Relaxed structures from a DFT study of the CsCl-type IrAl(110) / 7.9 Cl atoms per nm² / CsCl-type IrAl(110) junction

They can include metastable forms and reference structures, such as a clean host or a free molecule. Learned potentials proposed many of the starting structures, and made any amorphous part.

The stack (Al50Cl5Ir50), relaxed in r2SCAN under constraints:
105
Lattice="7.3328 0 0 2.4443 8.6418 0 0 0 37" pbc="T T F"
Ir 3.666 0 6.5
Al 6.111 0.864 6.5
Ir 1.222 1.728 6.5
Al 3.666 2.593 6.5
Ir 6.111 3.457 6.5
Al 1.222 4.321 6.5
Ir 3.666 5.185 6.5
Al 6.111 6.049 6.5
Ir 8.555 6.913 6.5
Al 3.666 7.778 6.5
Ir 0 0 8.617
Al 2.444 0.864 8.617
Ir 4.889 1.728 8.617
Al 7.333 2.593 8.617
Ir 2.444 3.457 8.617
Al 4.889 4.321 8.617
Ir 7.333 5.185 8.617
Al 2.444 6.049 8.617
Ir 4.889 6.913 8.617
Al 7.333 7.778 8.617
Al 6.107 0.858 10.721
Ir 1.219 1.722 10.73
Al 3.663 2.585 10.715
Ir 6.107 3.451 10.729
Al 8.548 4.317 10.717
Ir 3.663 5.181 10.734
Al 6.107 6.042 10.717
Ir 8.553 6.912 10.727
Al 3.662 7.772 10.719
Ir 6.106 8.637 10.736
Ir 4.879 1.72 12.811
Ir 2.437 3.44 12.798
Ir 7.329 5.184 12.802
Ir 4.88 6.903 12.806
Ir 2.442 8.634 12.813
Al 2.435 0.853 12.884
Al 7.329 2.585 12.869
Al 4.885 4.316 12.868
Al 2.443 6.038 12.87
Al 7.321 7.771 12.873
Ir 1.199 1.707 14.905
Ir 6.047 3.372 14.865
Ir 3.645 5.134 14.895
Ir 8.499 6.828 14.865
Ir 6.034 8.537 14.901
Al 6.079 0.825 14.989
Al 3.634 2.542 15.02
Al 8.521 4.278 14.992
Al 3.641 7.718 15.043
Al 6.073 6.006 15.061
Cl 4.286 1.023 17.116
Cl 6.783 4.453 17.138
Cl 9.239 7.575 17.138
Cl 1.057 1.593 17.475
Cl 3.482 4.788 17.482
Al 6.595 1.545 19.608
Al 4.149 3.288 19.579
Al 1.701 5.002 19.615
Al 6.588 6.748 19.6
Al 4.161 8.462 19.587
Ir 4.146 0.696 19.687
Ir 1.739 2.465 19.743
Ir 6.573 4.119 19.704
Ir 4.196 5.934 19.71
Ir 9.029 7.565 19.688
Al 2.915 1.524 21.732
Al 7.795 3.257 21.735
Al 5.354 4.985 21.725
Al 2.909 6.711 21.723
Al 7.801 8.441 21.714
Ir 0.463 0.656 21.789
Ir 5.357 2.394 21.803
Ir 2.912 4.117 21.799
Ir 7.799 5.854 21.802
Ir 5.357 7.58 21.801
Ir 4.132 0.66 23.866
Al 6.577 1.523 23.886
Ir 1.686 2.388 23.875
Al 4.131 3.256 23.889
Ir 6.576 4.118 23.87
Al 1.69 4.983 23.887
Ir 4.133 5.848 23.869
Al 6.578 6.712 23.89
Ir 9.02 7.574 23.872
Al 4.129 8.441 23.888
Ir 0.463 0.659 25.986
Al 2.908 1.523 25.986
Ir 5.352 2.387 25.986
Al 7.796 3.251 25.986
Ir 2.908 4.115 25.986
Al 5.352 4.979 25.986
Ir 7.796 5.844 25.986
Al 2.908 6.708 25.986
Ir 5.352 7.572 25.986
Al 7.796 8.436 25.986
Ir 4.13 0.659 28.103
Al 6.574 1.523 28.103
Ir 1.686 2.387 28.103
Al 4.13 3.251 28.103
Ir 6.574 4.115 28.103
Al 1.686 4.979 28.103
Ir 4.13 5.844 28.103
Al 6.574 6.708 28.103
Ir 9.018 7.572 28.103
Al 4.13 8.436 28.103

The stack (Al50Cl5Ir50), relaxed in r2SCAN under constraints:
105
Lattice="7.3328 0 0 2.4443 8.6418 0 0 0 37" pbc="T T F"
Ir 3.666 0 6.5
Al 6.111 0.864 6.5
Ir 1.222 1.728 6.5
Al 3.666 2.593 6.5
Ir 6.111 3.457 6.5
Al 1.222 4.321 6.5
Ir 3.666 5.185 6.5
Al 6.111 6.049 6.5
Ir 8.555 6.913 6.5
Al 3.666 7.778 6.5
Ir 0 0 8.617
Al 2.444 0.864 8.617
Ir 4.889 1.728 8.617
Al 7.333 2.593 8.617
Ir 2.444 3.457 8.617
Al 4.889 4.321 8.617
Ir 7.333 5.185 8.617
Al 2.444 6.049 8.617
Ir 4.889 6.913 8.617
Al 7.333 7.778 8.617
Ir 3.667 0.001 10.728
Al 6.112 0.869 10.714
Ir 1.224 1.731 10.733
Al 3.671 2.596 10.715
Ir 6.114 3.462 10.734
Al 1.226 4.325 10.713
Ir 3.668 5.188 10.73
Al 6.11 6.055 10.715
Ir 8.557 6.915 10.737
Al 3.67 7.778 10.717
Ir 0.006 0.007 12.8
Ir 4.893 1.731 12.804
Ir 2.447 3.467 12.801
Ir 7.338 5.193 12.803
Ir 4.888 6.911 12.815
Al 2.444 0.871 12.868
Al 7.335 2.598 12.878
Al 4.891 4.325 12.88
Al 2.45 6.054 12.889
Al 7.34 7.779 12.871
Ir 3.721 0.08 14.861
Ir 1.22 1.731 14.897
Ir 6.178 3.548 14.894
Ir 3.677 5.178 14.917
Ir 8.571 6.95 14.914
Al 6.13 0.901 15.021
Al 3.682 2.615 14.988
Al 1.237 4.361 15.004
Al 6.142 6.075 15.018
Al 3.687 7.8 14.994
Cl 5.463 2.404 17.122
Cl 5.485 7.844 17.122
Cl 1.432 2.064 17.465
Cl 3.887 5.193 17.472
Cl 8.71 7.278 17.486
Al 8.055 3.619 19.542
Al 5.617 0.154 19.582
Al 3.171 1.889 19.61
Al 5.623 5.33 19.558
Al 3.173 7.078 19.614
Ir 0.697 0.983 19.737
Ir 5.628 2.747 19.708
Ir 3.147 4.438 19.739
Ir 8.016 6.15 19.703
Ir 5.626 7.961 19.698
Al 1.979 0.197 21.733
Al 6.869 1.928 21.735
Al 4.426 3.65 21.733
Al 1.971 5.383 21.73
Al 6.862 7.107 21.718
Ir 4.42 1.052 21.804
Ir 1.979 2.796 21.8
Ir 6.862 4.515 21.796
Ir 4.424 6.245 21.789
Ir 9.306 7.974 21.791
Al 5.646 0.197 23.888
Ir 0.757 1.063 23.873
Al 3.198 1.929 23.885
Ir 5.646 2.793 23.869
Al 8.09 3.654 23.885
Ir 3.203 4.524 23.876
Al 5.644 5.385 23.883
Ir 8.089 6.249 23.867
Al 3.202 7.111 23.881
Ir 5.646 7.976 23.873
Al 1.983 0.205 25.985
Ir 4.427 1.069 25.985
Al 6.871 1.933 25.985
Ir 1.983 2.797 25.985
Al 4.427 3.661 25.985
Ir 6.871 4.526 25.985
Al 1.983 5.39 25.985
Ir 4.427 6.254 25.985
Al 6.871 7.118 25.985
Ir 9.315 7.982 25.985
Al 5.649 0.205 28.102
Ir 0.761 1.069 28.102
Al 3.205 1.933 28.102
Ir 5.649 2.797 28.102
Al 8.093 3.661 28.102
Ir 3.205 4.526 28.102
Al 5.649 5.39 28.102
Ir 8.093 6.254 28.102
Al 3.205 7.118 28.102
Ir 5.649 7.982 28.102

The stack (Al50Cl5Ir50), relaxed in r2SCAN under constraints:
105
Lattice="7.3328 0 0 2.4443 8.6418 0 0 0 37" pbc="T T F"
Ir 3.666 0 6.5
Al 6.111 0.864 6.5
Ir 1.222 1.728 6.5
Al 3.666 2.593 6.5
Ir 6.111 3.457 6.5
Al 1.222 4.321 6.5
Ir 3.666 5.185 6.5
Al 6.111 6.049 6.5
Ir 8.555 6.913 6.5
Al 3.666 7.778 6.5
Ir 0 0 8.617
Al 2.444 0.864 8.617
Ir 4.889 1.728 8.617
Al 7.333 2.593 8.617
Ir 2.444 3.457 8.617
Al 4.889 4.321 8.617
Ir 7.333 5.185 8.617
Al 2.444 6.049 8.617
Ir 4.889 6.913 8.617
Al 7.333 7.778 8.617
Al 6.107 0.858 10.721
Ir 1.219 1.722 10.73
Al 3.663 2.585 10.715
Ir 6.107 3.451 10.729
Al 8.548 4.317 10.717
Ir 3.663 5.181 10.733
Al 6.107 6.042 10.717
Ir 8.553 6.912 10.727
Al 3.662 7.772 10.719
Ir 6.106 8.637 10.735
Ir 4.879 1.719 12.811
Ir 2.437 3.44 12.798
Ir 7.329 5.184 12.802
Ir 4.88 6.903 12.806
Ir 2.442 8.633 12.812
Al 2.435 0.853 12.884
Al 7.329 2.585 12.869
Al 4.885 4.316 12.867
Al 2.443 6.038 12.869
Al 7.321 7.771 12.873
Ir 1.199 1.706 14.905
Ir 6.047 3.372 14.864
Ir 3.644 5.133 14.895
Ir 8.498 6.828 14.864
Ir 6.034 8.537 14.9
Al 6.079 0.824 14.989
Al 3.634 2.542 15.019
Al 8.521 4.278 14.992
Al 3.64 7.718 15.043
Al 6.072 6.006 15.061
Cl 4.286 1.025 17.115
Cl 6.784 4.455 17.138
Cl 9.239 7.577 17.136
Cl 1.059 1.596 17.474
Cl 3.483 4.79 17.482
Al 6.598 1.549 19.608
Al 4.152 3.291 19.58
Al 1.704 5.005 19.614
Al 6.591 6.751 19.6
Al 4.164 8.465 19.587
Ir 4.149 0.7 19.687
Ir 1.741 2.467 19.743
Ir 6.576 4.123 19.704
Ir 4.199 5.937 19.71
Ir 9.032 7.569 19.688
Al 2.918 1.527 21.731
Al 7.798 3.261 21.734
Al 5.357 4.988 21.724
Al 2.912 6.715 21.723
Al 7.804 8.444 21.714
Ir 0.466 0.659 21.789
Ir 5.36 2.397 21.803
Ir 2.915 4.121 21.798
Ir 7.802 5.857 21.802
Ir 5.36 7.583 21.8
Ir 4.135 0.663 23.866
Al 6.58 1.526 23.885
Ir 1.688 2.391 23.874
Al 4.134 3.259 23.889
Ir 6.579 4.121 23.87
Al 1.693 4.986 23.887
Ir 4.136 5.851 23.868
Al 6.58 6.715 23.889
Ir 9.023 7.577 23.872
Al 4.132 8.444 23.888
Ir 0.466 0.661 25.986
Al 2.91 1.526 25.986
Ir 5.355 2.39 25.986
Al 7.799 3.254 25.986
Ir 2.91 4.118 25.986
Al 5.355 4.982 25.986
Ir 7.799 5.847 25.986
Al 2.91 6.711 25.986
Ir 5.355 7.575 25.986
Al 7.799 8.439 25.986
Ir 4.132 0.661 28.102
Al 6.577 1.526 28.102
Ir 1.688 2.39 28.102
Al 4.132 3.254 28.102
Ir 6.577 4.118 28.102
Al 1.688 4.982 28.102
Ir 4.132 5.847 28.102
Al 6.577 6.711 28.102
Ir 9.021 7.575 28.102
Al 4.132 8.439 28.102

The stack (Al50Cl5Ir50), relaxed in r2SCAN under constraints:
105
Lattice="7.3328 0 0 2.4443 8.6418 0 0 0 37" pbc="T T F"
Ir 3.666 0 6.5
Al 6.111 0.864 6.5
Ir 1.222 1.728 6.5
Al 3.666 2.593 6.5
Ir 6.111 3.457 6.5
Al 1.222 4.321 6.5
Ir 3.666 5.185 6.5
Al 6.111 6.049 6.5
Ir 8.555 6.913 6.5
Al 3.666 7.778 6.5
Ir 0 0 8.617
Al 2.444 0.864 8.617
Ir 4.889 1.728 8.617
Al 7.333 2.593 8.617
Ir 2.444 3.457 8.617
Al 4.889 4.321 8.617
Ir 7.333 5.185 8.617
Al 2.444 6.049 8.617
Ir 4.889 6.913 8.617
Al 7.333 7.778 8.617
Al 6.109 0.855 10.722
Ir 1.227 1.733 10.709
Al 3.677 2.585 10.728
Ir 6.11 3.452 10.723
Al 8.552 4.322 10.705
Ir 3.671 5.197 10.724
Al 6.105 6.049 10.724
Ir 8.542 6.901 10.724
Al 3.651 7.784 10.741
Ir 6.105 8.63 10.725
Ir 0.005 0.009 12.801
Ir 4.87 1.713 12.796
Ir 2.43 3.471 12.766
Ir 7.323 5.16 12.79
Ir 4.891 6.907 12.814
Al 2.447 0.856 12.866
Al 7.327 2.548 12.867
Al 4.876 4.313 12.865
Al 2.432 6.066 12.884
Al 7.381 7.775 12.9
Ir 6.138 3.419 14.828
Ir 1.283 1.765 14.923
Al 3.565 2.633 14.932
Ir 3.698 5.238 14.894
Ir 8.471 6.773 14.911
Ir 6.116 8.574 14.854
Al 1.228 4.3 14.975
Al 6.101 5.974 14.972
Al 3.586 7.861 14.972
Cl 5.13 1.774 16.391
Cl 8.955 7.529 17.246
Al 1.264 1.602 17.285
Cl 3.331 4.629 17.315
Cl 5.544 7.87 17.408
Cl 6.768 4.53 17.652
Al 6.16 0.867 19.594
Al 3.678 2.585 19.597
Al 1.269 4.303 19.633
Al 6.155 6.049 19.622
Ir 3.732 0.034 19.739
Ir 1.257 1.728 19.679
Ir 3.73 5.22 19.749
Ir 8.583 6.907 19.737
Al 3.696 7.794 19.654
Ir 6.083 3.389 19.767
Ir 0.046 0.015 21.833
Al 2.487 0.862 21.76
Ir 4.923 1.727 21.827
Al 7.365 2.598 21.764
Ir 2.471 3.448 21.827
Al 4.92 4.323 21.768
Ir 7.376 5.196 21.82
Al 2.479 6.054 21.761
Ir 4.923 6.908 21.833
Al 7.376 7.781 21.759
Ir 3.704 0.004 23.9
Al 6.147 0.866 23.918
Ir 1.259 1.733 23.91
Al 3.704 2.596 23.916
Ir 6.149 3.46 23.901
Al 1.261 4.325 23.916
Ir 3.704 5.188 23.908
Al 6.151 6.053 23.918
Ir 8.594 6.916 23.909
Al 3.704 7.781 23.919
Ir 0.038 0.004 26.018
Al 2.483 0.868 26.018
Ir 4.927 1.732 26.018
Al 7.371 2.596 26.018
Ir 2.483 3.461 26.018
Al 4.927 4.325 26.018
Ir 7.371 5.189 26.018
Al 2.483 6.053 26.018
Ir 4.927 6.917 26.018
Al 7.371 7.782 26.018
Ir 3.705 0.004 28.135
Al 6.149 0.868 28.135
Ir 1.261 1.732 28.135
Al 3.705 2.596 28.135
Ir 6.149 3.461 28.135
Al 1.261 4.325 28.135
Ir 3.705 5.189 28.135
Al 6.149 6.053 28.135
Ir 8.593 6.917 28.135
Al 3.705 7.782 28.135

The stack (Al51Cl5Ir51), relaxed in r2SCAN under constraints:
107
Lattice="7.3328 0 0 2.4443 8.6418 0 0 0 37" pbc="T T F"
Ir 3.666 0 6.5
Al 6.111 0.864 6.5
Ir 1.222 1.728 6.5
Al 3.666 2.593 6.5
Ir 6.111 3.457 6.5
Al 1.222 4.321 6.5
Ir 3.666 5.185 6.5
Al 6.111 6.049 6.5
Ir 8.555 6.913 6.5
Al 3.666 7.778 6.5
Ir 0 0 8.617
Al 2.444 0.864 8.617
Ir 4.889 1.728 8.617
Al 7.333 2.593 8.617
Ir 2.444 3.457 8.617
Al 4.889 4.321 8.617
Ir 7.333 5.185 8.617
Al 2.444 6.049 8.617
Ir 4.889 6.913 8.617
Al 7.333 7.778 8.617
Ir 3.668 0.003 10.729
Al 6.111 0.87 10.722
Ir 1.221 1.727 10.722
Al 3.669 2.598 10.723
Ir 6.115 3.465 10.725
Al 1.226 4.323 10.719
Ir 3.67 5.191 10.729
Al 6.115 6.05 10.719
Ir 8.559 6.917 10.728
Al 3.665 7.779 10.715
Ir 0.008 0.008 12.805
Ir 4.903 1.752 12.817
Ir 2.447 3.469 12.8
Ir 7.343 5.192 12.802
Ir 4.879 6.907 12.8
Al 2.45 0.876 12.854
Al 7.349 2.6 12.873
Al 4.88 4.328 12.882
Al 2.44 6.05 12.892
Al 7.35 7.781 12.852
Ir 6.067 8.548 14.818
Ir 1.249 1.719 14.867
Ir 6.135 3.491 14.875
Ir 8.552 6.936 14.897
Al 6.149 0.886 14.99
Al 3.712 2.584 15.049
Ir 3.673 5.179 14.966
Al 6.078 6.054 14.987
Al 3.674 7.735 15
Al 8.528 4.379 15.095
Cl 4.634 0.872 16.848
Ir 2.348 3.312 16.915
Cl 6.136 3.717 17.408
Al 4.079 4.934 17.462
Cl 1.157 1.389 17.623
Cl 8.756 6.941 17.593
Cl 5.203 7.057 17.778
Al 5.75 0.038 19.801
Al 3.331 1.779 19.839
Al 8.245 3.502 19.837
Ir 3.334 4.369 19.833
Al 3.286 6.947 19.908
Ir 0.829 0.867 20.011
Ir 5.76 2.619 19.985
Al 5.762 5.219 19.967
Ir 8.162 6.049 19.981
Ir 5.792 7.874 20.027
Al 2.089 0.052 22.019
Al 6.979 1.78 22.008
Al 4.527 3.5 21.975
Al 2.104 5.221 21.971
Al 6.994 6.958 22.014
Ir 4.536 0.904 22.072
Ir 2.103 2.652 22.055
Ir 6.997 4.372 22.077
Ir 4.52 6.073 22.071
Ir 9.428 7.829 22.079
Ir 5.762 2.641 24.133
Ir 3.318 4.368 24.149
Ir 8.208 6.095 24.144
Ir 5.761 7.824 24.145
Al 5.761 0.048 24.16
Ir 0.876 0.912 24.15
Al 3.318 1.78 24.153
Al 8.214 3.5 24.159
Al 5.762 5.23 24.159
Al 3.313 6.959 24.161
Al 2.097 0.049 26.258
Ir 4.542 0.913 26.258
Al 6.986 1.777 26.258
Ir 2.097 2.641 26.258
Al 4.542 3.505 26.258
Ir 6.986 4.37 26.258
Al 2.097 5.234 26.258
Ir 4.542 6.098 26.258
Al 6.986 6.962 26.258
Ir 9.43 7.826 26.258
Al 5.764 0.049 28.374
Ir 0.875 0.913 28.374
Al 3.32 1.777 28.374
Ir 5.764 2.641 28.374
Al 8.208 3.505 28.374
Ir 3.32 4.37 28.374
Al 5.764 5.234 28.374
Ir 8.208 6.098 28.374
Al 3.32 6.962 28.374
Ir 5.764 7.826 28.374

The stack (Al50Cl5Ir50), relaxed in r2SCAN under constraints:
105
Lattice="7.3328 0 0 2.4443 8.6418 0 0 0 37" pbc="T T F"
Ir 3.666 0 6.5
Al 6.111 0.864 6.5
Ir 1.222 1.728 6.5
Al 3.666 2.593 6.5
Ir 6.111 3.457 6.5
Al 1.222 4.321 6.5
Ir 3.666 5.185 6.5
Al 6.111 6.049 6.5
Ir 8.555 6.913 6.5
Al 3.666 7.778 6.5
Ir 0 0 8.617
Al 2.444 0.864 8.617
Ir 4.889 1.728 8.617
Al 7.333 2.593 8.617
Ir 2.444 3.457 8.617
Al 4.889 4.321 8.617
Ir 7.333 5.185 8.617
Al 2.444 6.049 8.617
Ir 4.889 6.913 8.617
Al 7.333 7.778 8.617
Ir 3.665 0.005 10.703
Al 6.096 0.867 10.741
Ir 1.214 1.716 10.717
Al 3.661 2.593 10.723
Ir 6.108 3.46 10.719
Al 1.232 4.312 10.747
Ir 3.674 5.185 10.714
Al 6.117 6.048 10.722
Ir 8.553 6.908 10.721
Al 3.666 7.776 10.712
Ir 4.871 1.726 12.801
Ir 2.447 3.458 12.802
Ir 7.32 5.184 12.805
Ir 4.892 6.919 12.758
Ir 2.443 8.616 12.782
Al 2.463 0.876 12.888
Al 7.326 2.591 12.856
Al 4.859 4.303 12.915
Al 2.44 6.042 12.874
Al 7.323 7.776 12.874
Ir 1.125 1.602 14.824
Al 6.061 0.876 14.903
Ir 6.179 3.541 14.865
Ir 3.712 5.267 14.934
Ir 8.567 6.947 14.896
Ir 6.062 8.582 14.901
Al 1.324 4.292 14.98
Al 6.092 6.093 15.017
Al 3.663 7.718 15.025
Cl 1.754 2.762 16.846
Cl 5.53 2.946 17.18
Al 3.611 4.445 17.231
Cl 7.846 6.045 17.222
Cl 3.732 0.233 17.403
Cl 0.212 0.058 17.821
Al 3.359 7.15 19.634
Al 5.799 0.273 19.718
Al 3.348 2.054 19.681
Al 8.294 3.731 19.66
Ir 3.386 4.611 19.707
Al 5.769 5.488 19.695
Ir 5.817 2.876 19.789
Ir 8.212 6.303 19.775
Ir 5.766 8.048 19.813
Ir 0.973 1.219 19.874
Al 2.131 0.272 21.842
Al 7.013 2.007 21.833
Al 4.578 3.739 21.805
Al 2.127 5.462 21.796
Al 7.019 7.185 21.813
Ir 4.578 1.149 21.887
Ir 2.135 2.879 21.901
Ir 7.017 4.595 21.89
Ir 4.571 6.331 21.893
Ir 9.452 8.031 21.874
Al 5.797 0.272 23.969
Ir 0.904 1.137 23.969
Al 3.353 2.009 23.978
Ir 5.796 2.87 23.965
Al 8.241 3.735 23.977
Ir 3.352 4.6 23.96
Al 5.795 5.463 23.973
Ir 8.236 6.321 23.967
Al 3.347 7.189 23.977
Ir 5.799 8.058 23.967
Al 2.129 0.277 26.076
Ir 4.573 1.141 26.076
Al 7.018 2.005 26.076
Ir 2.129 2.869 26.076
Al 4.573 3.733 26.076
Ir 7.018 4.598 26.076
Al 2.129 5.462 26.076
Ir 4.573 6.326 26.076
Al 7.018 7.19 26.076
Ir 9.462 8.054 26.076
Al 5.796 0.277 28.193
Ir 0.907 1.141 28.193
Al 3.351 2.005 28.193
Ir 5.796 2.869 28.193
Al 8.24 3.733 28.193
Ir 3.351 4.598 28.193
Al 5.796 5.462 28.193
Ir 8.24 6.326 28.193
Al 3.351 7.19 28.193
Ir 5.796 8.054 28.193

The stack (Al51Cl5Ir51), relaxed in r2SCAN under constraints:
107
Lattice="7.3328 0 0 2.4443 8.6418 0 0 0 37" pbc="T T F"
Ir 3.666 0 6.5
Al 6.111 0.864 6.5
Ir 1.222 1.728 6.5
Al 3.666 2.593 6.5
Ir 6.111 3.457 6.5
Al 1.222 4.321 6.5
Ir 3.666 5.185 6.5
Al 6.111 6.049 6.5
Ir 8.555 6.913 6.5
Al 3.666 7.778 6.5
Ir 0 0 8.617
Al 2.444 0.864 8.617
Ir 4.889 1.728 8.617
Al 7.333 2.593 8.617
Ir 2.444 3.457 8.617
Al 4.889 4.321 8.617
Ir 7.333 5.185 8.617
Al 2.444 6.049 8.617
Ir 4.889 6.913 8.617
Al 7.333 7.778 8.617
Ir 3.669 0.008 10.731
Al 6.11 0.872 10.722
Ir 1.226 1.735 10.733
Al 3.672 2.599 10.718
Ir 6.115 3.461 10.732
Al 1.237 4.322 10.722
Ir 3.673 5.189 10.732
Al 6.119 6.055 10.705
Ir 8.557 6.917 10.726
Al 3.662 7.788 10.714
Ir 7.325 0.006 12.816
Ir 4.886 1.741 12.819
Ir 2.479 3.471 12.828
Ir 7.343 5.195 12.791
Ir 4.896 6.921 12.79
Al 2.449 0.884 12.876
Al 7.324 2.606 12.862
Al 4.891 4.33 12.878
Al 2.464 6.051 12.878
Al 7.34 7.796 12.872
Ir 1.254 1.854 14.847
Ir 3.691 0.061 14.911
Ir 6.107 3.538 14.888
Al 1.288 4.359 14.947
Ir 8.568 6.901 14.881
Al 3.702 7.814 14.91
Al 6.08 0.911 15.03
Ir 3.745 5.283 15.018
Al 6.143 6.118 14.955
Al 3.698 2.631 15.181
Cl 7.409 0.961 16.924
Cl 8.775 6.675 17.441
Cl 5.839 8.253 17.4
Ir 4.518 3.663 17.506
Cl 6.707 4.3 17.482
Al 3.62 5.906 17.454
Cl 2.286 2.882 17.799
Al 6.484 1.103 19.809
Al 4.029 8.022 19.848
Al 4.058 2.804 19.874
Ir 6.462 3.734 19.916
Ir 4.033 5.485 19.882
Al 6.444 6.337 19.924
Ir 4.049 0.264 19.987
Ir 1.563 1.914 20.008
Al 1.61 4.561 19.983
Ir 8.897 7.149 19.972
Al 2.829 1.118 22.01
Al 7.708 2.852 21.991
Al 5.26 4.578 21.988
Al 2.82 6.31 21.991
Al 7.705 8.042 22
Ir 0.375 0.26 22.057
Ir 5.28 2.001 22.052
Ir 2.849 3.725 22.058
Ir 7.696 5.433 22.071
Ir 5.247 7.159 22.075
Ir 4.047 0.261 24.135
Ir 1.599 1.984 24.138
Ir 6.488 3.711 24.138
Ir 4.044 5.442 24.149
Ir 8.93 7.17 24.131
Al 6.49 1.12 24.155
Al 4.046 2.849 24.159
Al 1.604 4.573 24.157
Al 6.483 6.308 24.164
Al 4.037 8.036 24.16
Ir 0.377 0.257 26.255
Al 2.821 1.121 26.255
Ir 5.266 1.985 26.255
Al 7.71 2.849 26.255
Ir 2.821 3.713 26.255
Al 5.266 4.577 26.255
Ir 7.71 5.442 26.255
Al 2.821 6.306 26.255
Ir 5.266 7.17 26.255
Al 7.71 8.034 26.255
Ir 4.043 0.257 28.371
Al 6.488 1.121 28.371
Ir 1.599 1.985 28.371
Al 4.043 2.849 28.371
Ir 6.488 3.713 28.371
Al 1.599 4.577 28.371
Ir 4.043 5.442 28.371
Al 6.488 6.306 28.371
Ir 8.932 7.17 28.371
Al 4.043 8.034 28.371

The stack (Al50Cl5Ir50), relaxed in r2SCAN under constraints:
105
Lattice="7.3328 0 0 2.4443 8.6418 0 0 0 37" pbc="T T F"
Ir 3.666 0 6.5
Al 6.111 0.864 6.5
Ir 1.222 1.728 6.5
Al 3.666 2.593 6.5
Ir 6.111 3.457 6.5
Al 1.222 4.321 6.5
Ir 3.666 5.185 6.5
Al 6.111 6.049 6.5
Ir 8.555 6.913 6.5
Al 3.666 7.778 6.5
Ir 0 0 8.617
Al 2.444 0.864 8.617
Ir 4.889 1.728 8.617
Al 7.333 2.593 8.617
Ir 2.444 3.457 8.617
Al 4.889 4.321 8.617
Ir 7.333 5.185 8.617
Al 2.444 6.049 8.617
Ir 4.889 6.913 8.617
Al 7.333 7.778 8.617
Al 6.107 0.869 10.722
Ir 1.222 1.731 10.728
Al 3.666 2.591 10.728
Ir 6.113 3.458 10.728
Al 8.553 4.318 10.728
Ir 3.661 5.179 10.722
Al 6.111 6.043 10.722
Ir 8.555 6.912 10.729
Al 3.667 7.775 10.722
Ir 6.109 8.639 10.722
Ir 0.005 0.011 12.807
Ir 4.893 1.732 12.808
Ir 2.441 3.454 12.813
Ir 7.331 5.179 12.812
Ir 4.879 6.895 12.795
Al 7.331 7.774 12.842
Al 2.442 0.87 12.857
Al 7.342 2.594 12.893
Al 4.882 4.316 12.86
Al 2.433 6.046 12.869
Ir 6.114 8.632 14.805
Ir 1.232 1.703 14.923
Ir 6.115 3.515 14.867
Ir 3.618 5.139 14.853
Ir 8.496 6.878 14.862
Al 6.121 0.849 15.032
Al 3.675 7.764 14.965
Al 3.641 2.573 15.07
Al 8.526 4.317 15.145
Al 6.097 6.047 15.085
Cl 5.001 2.719 17.069
Cl 8.796 8.044 17.111
Cl 4.553 6.2 17.188
Cl 1.5 1.585 17.543
Cl 8.004 4.921 17.734
Al 4.553 3.444 19.624
Al 2.083 0.007 19.68
Al 6.972 1.711 19.735
Al 2.11 5.189 19.67
Ir 4.537 6.057 19.786
Al 6.955 6.933 19.788
Ir 4.516 0.84 19.919
Ir 2.15 2.627 19.899
Ir 6.965 4.222 19.891
Ir 9.393 7.8 19.857
Al 3.307 6.914 21.841
Al 5.762 0.001 21.892
Ir 0.874 0.858 21.938
Al 3.325 1.732 21.891
Ir 5.768 2.615 21.949
Al 8.217 3.456 21.889
Ir 3.323 4.333 21.929
Al 5.751 5.189 21.851
Ir 8.206 6.048 21.932
Ir 5.736 7.763 21.954
Al 2.087 0.003 24.031
Ir 4.536 0.866 24.013
Al 6.982 1.733 24.02
Ir 2.096 2.599 24.018
Al 4.54 3.464 24.022
Ir 6.987 4.328 24.023
Al 2.098 5.191 24.019
Ir 4.535 6.049 24.013
Al 6.985 6.911 24.021
Ir 9.428 7.78 24.02
Al 5.762 0.004 26.127
Ir 0.873 0.869 26.127
Al 3.317 1.733 26.127
Ir 5.762 2.597 26.127
Al 8.206 3.461 26.127
Ir 3.317 4.325 26.127
Al 5.762 5.19 26.127
Ir 8.206 6.054 26.127
Al 3.317 6.918 26.127
Ir 5.762 7.782 26.127
Al 2.095 0.004 28.244
Ir 4.539 0.869 28.244
Al 6.984 1.733 28.244
Ir 2.095 2.597 28.244
Al 4.539 3.461 28.244
Ir 6.984 4.325 28.244
Al 2.095 5.19 28.244
Ir 4.539 6.054 28.244
Al 6.984 6.918 28.244
Ir 9.428 7.782 28.244
